Relaxed crystal structures

Tl2ZnBr4 (P42/nnm), relaxed in r2SCAN+rVV10:
{"group": "P4_2/nnm", "origin": 1, "cell": {"a": 5.677, "c": 13.291}, "sites": [["Tl", "4f", 0.75, 0.75, 0.75], ["Zn", "2a", 0, 0, 0], ["Br", "8m", 0.2433, 0.2433, 0.1065]]}

Tl2ZnBr4 (P42/mcm), relaxed in r2SCAN+rVV10:
{"group": "P4_2/mcm", "cell": {"a": 5.687, "c": 13.386}, "sites": [["Tl", "4j", 0.2484, 0.2484, 0.5], ["Zn", "2b", 0, 0, 0.25], ["Br", "8o", 0.2397, 0.2397, 0.1422]]}

ZnIn2Br4 (P42/mcm), relaxed in r2SCAN+rVV10:
{"group": "P4_2/mcm", "cell": {"a": 5.671, "c": 13.484}, "sites": [["In", "4j", 0.2439, 0.2439, 0.5], ["Zn", "2b", 0, 0, 0.25], ["Br", "8o", 0.2375, 0.2375, 0.1409]]}

Tl2BeBr4 (P42/mcm), relaxed in r2SCAN:
{"group": "P4_2/mcm", "cell": {"a": 5.856, "c": 12.688}, "sites": [["Tl", "4j", 0.2503, 0.2503, 0.5], ["Be", "2b", 0, 0, 0.25], ["Br", "8o", 0.2153, 0.2153, 0.1493]]}

Tl2ZnBr4 (P42/mcm), relaxed in r2SCAN:
{"group": "P4_2/mcm", "cell": {"a": 5.824, "c": 13.538}, "sites": [["Tl", "4j", 0.2468, 0.2468, 0.5], ["Zn", "2b", 0, 0, 0.25], ["Br", "8o", 0.2318, 0.2318, 0.1407]]}

Tl2CdBr4 (P42/mcm), relaxed in r2SCAN:
{"group": "P4_2/mcm", "cell": {"a": 5.786, "c": 14.469}, "sites": [["Tl", "4j", 0.2446, 0.2446, 0.5], ["Cd", "2b", 0, 0, 0.25], ["Br", "8o", 0.2432, 0.2432, 0.1323]]}

Tl2ZnBr4 (P21/m), relaxed in r2SCAN+rVV10:
{"group": "P2_1/m", "cell": {"a": 6.903, "b": 7.271, "c": 9.388, "beta": 109.89}, "sites": [["Tl", "2e", 0.8046, 0.25, 0.464], ["Tl", "2e", 0.7085, 0.25, 0.9142], ["Zn", "2e", 0.2009, 0.25, 0.283], ["Br", "2e", 0.4292, 0.25, 0.1416], ["Br", "2e", 0.373, 0.25, 0.5537], ["Br", "4f", 0.9705, 0.9918, 0.2145]]}

Tl2ZnBr4 (P212121), relaxed in r2SCAN+rVV10:
{"group": "P2_12_12_1", "cell": {"a": 9.316, "b": 7.456, "c": 13.005}, "sites": [["Tl", "4a", 0.6108, 0.2785, 0.1933], ["Tl", "4a", 0.4786, 0.2205, 0.5788], ["Zn", "4a", 0.2174, 0.2455, 0.1724], ["Br", "4a", 0.9639, 0.2095, 0.1672], ["Br", "4a", 0.3158, 0.2346, 0.3446], ["Br", "4a", 0.3094, 0.5172, 0.101], ["Br", "4a", 0.3388, 1.0027, 0.087]]}

Tl2ZnBr4 (Ibam), relaxed in r2SCAN+rVV10:
{"group": "Ibam", "cell": {"a": 5.696, "b": 11.331, "c": 13.393}, "sites": [["Tl", "8j", 0.2456, 0.3771, 0], ["Zn", "4a", 0, 0, 0.25], ["Br", "16k", 0.2368, 0.1216, 0.1424]]}
